Relaxed structures: P4/nmm BaHI(001) on P42/mnm MgF2(100)

2 cells of BaHI(001) on 3 of MgF2(100), with [100] along [010]; the film is strained by −2.7% and −3.7% in the plane and +5.0% along its normal. The learned potential PET-MAD placed the film on the substrate, for up to three pairs of terminations. DFT then relaxed up to 6 Å on each side of the interface, with the rest of the substrate held and the rest of the film rigid, and the same atoms of each slab alone.

The interface (12 Ba, 48 F, 12 H, 12 I and 24 Mg atoms), relaxed in r2SCAN+rVV10:
108
Lattice="0 4.5863 0 -9.08 0 0 0 0 56" pbc="T T F"
F -6.054 1.638 7.191
F -3.028 1.638 7.191
F -0.001 1.638 7.191
Mg -7.567 2.237 8.174
Mg -4.541 2.237 8.174
Mg -1.514 2.237 8.174
F -6.054 3.308 9.021
F -3.027 3.308 9.021
F 0 3.308 9.021
F -7.567 0.953 9.633
F -4.541 0.953 9.633
F -1.514 0.953 9.633
Mg -6.054 0.003 10.511
Mg -3.027 0.003 10.511
Mg -0.001 0.003 10.511
F -7.567 3.659 11.4
F -4.54 3.659 11.4
F -1.514 3.659 11.4
F -6.053 1.375 11.921
F -3.027 1.375 11.921
F 0 1.375 11.921
Mg -7.567 2.293 12.821
Mg -4.54 2.293 12.821
Mg -1.513 2.293 12.821
F -6.053 3.198 13.726
F -3.027 3.198 13.726
F 0 3.198 13.726
F -7.567 0.905 14.21
F -4.54 0.905 14.21
F -1.513 0.905 14.21
Mg -6.053 0 15.114
Mg -3.027 0 15.114
Mg 0 0 15.114
F -7.567 3.682 16.019
F -4.54 3.682 16.019
F -1.513 3.682 16.019
F -6.053 1.388 16.503
F -3.027 1.388 16.503
F 0 1.388 16.503
Mg -7.567 2.293 17.407
Mg -4.54 2.293 17.407
Mg -1.513 2.293 17.407
F -6.053 3.198 18.312
F -3.027 3.198 18.312
F 0 3.198 18.312
F -7.567 0.905 18.796
F -4.54 0.905 18.796
F -1.513 0.905 18.796
Mg -6.053 0 19.701
Mg -3.027 0 19.701
Mg 0 0 19.701
F -7.566 3.664 20.579
F -4.527 3.66 20.6
F -1.527 3.66 20.6
F -6.044 1.356 21.137
F -3.027 1.367 21.142
F -0.008 1.356 21.137
Mg -7.566 2.323 21.996
Mg -4.523 2.295 22.033
Mg -1.53 2.295 22.032
F -6.023 3.274 22.822
F -0.029 3.274 22.819
F -3.026 3.246 22.977
F -7.566 1.046 23.468
F -4.524 1.002 23.538
F -1.529 1.002 23.536
Mg -9.062 4.561 24.261
Mg -6.072 4.561 24.266
Mg -3.026 4.536 24.481
F -7.569 3.673 25.005
F -4.664 3.882 25.379
F -1.386 3.881 25.375
I -7.551 1.448 27.076
I -3.016 1.526 27.051
Ba -5.275 3.772 28.347
Ba -0.752 3.772 28.342
H -5.269 1.478 29.754
H -0.757 1.478 29.751
H -7.554 3.756 29.768
H -3.012 3.769 29.764
Ba -7.554 1.471 31.143
Ba -3.013 1.475 31.174
I -5.283 3.767 32.543
I -0.743 3.767 32.543
I -7.554 1.474 35.046
I -3.014 1.474 35.046
Ba -5.283 3.767 36.438
Ba -0.743 3.767 36.438
H -5.284 1.474 37.836
H -0.744 1.474 37.836
H -7.552 3.768 37.841
H -3.012 3.768 37.841
Ba -7.553 1.474 39.24
Ba -3.014 1.474 39.24
I -5.283 3.767 40.631
I -0.743 3.767 40.631
I -7.554 1.474 43.134
I -3.014 1.474 43.134
Ba -5.286 3.769 44.497
Ba -0.746 3.769 44.497
H -5.286 1.474 45.895
H -0.746 1.474 45.895
H -7.556 3.766 45.901
H -3.016 3.766 45.901
Ba -7.554 1.476 47.28
Ba -3.014 1.476 47.28
I -5.283 3.768 48.79
I -0.743 3.768 48.79

The strained slab of P4/nmm BaHI(001) alone (12 Ba, 12 H and 12 I atoms), relaxed in r2SCAN+rVV10:
36
Lattice="0 4.5863 0 -9.08 0 0 0 0 35.84" pbc="T T F"
I -7.55 1.523 6.989
I -3.01 1.523 6.989
Ba -5.28 3.817 8.463
Ba -0.74 3.817 8.463
H -5.28 1.523 9.86
H -0.74 1.523 9.86
H -7.55 3.816 9.865
H -3.01 3.816 9.865
Ba -7.55 1.524 11.254
Ba -3.01 1.524 11.254
I -5.279 3.816 12.629
I -0.739 3.816 12.629
I -7.55 1.523 15.131
I -3.01 1.523 15.131
Ba -5.279 3.817 16.523
Ba -0.74 3.817 16.523
H -5.281 1.523 17.921
H -0.741 1.523 17.921
H -7.548 3.817 17.926
H -3.008 3.817 17.926
Ba -7.55 1.523 19.325
Ba -3.01 1.523 19.325
I -5.279 3.816 20.716
I -0.739 3.816 20.716
I -7.55 1.523 23.219
I -3.01 1.523 23.219
Ba -5.283 3.818 24.582
Ba -0.743 3.818 24.582
H -5.282 1.524 25.98
H -0.742 1.524 25.98
H -7.552 3.815 25.986
H -3.012 3.815 25.986
Ba -7.55 1.525 27.365
Ba -3.01 1.525 27.365
I -5.28 3.817 28.875
I -0.74 3.817 28.875
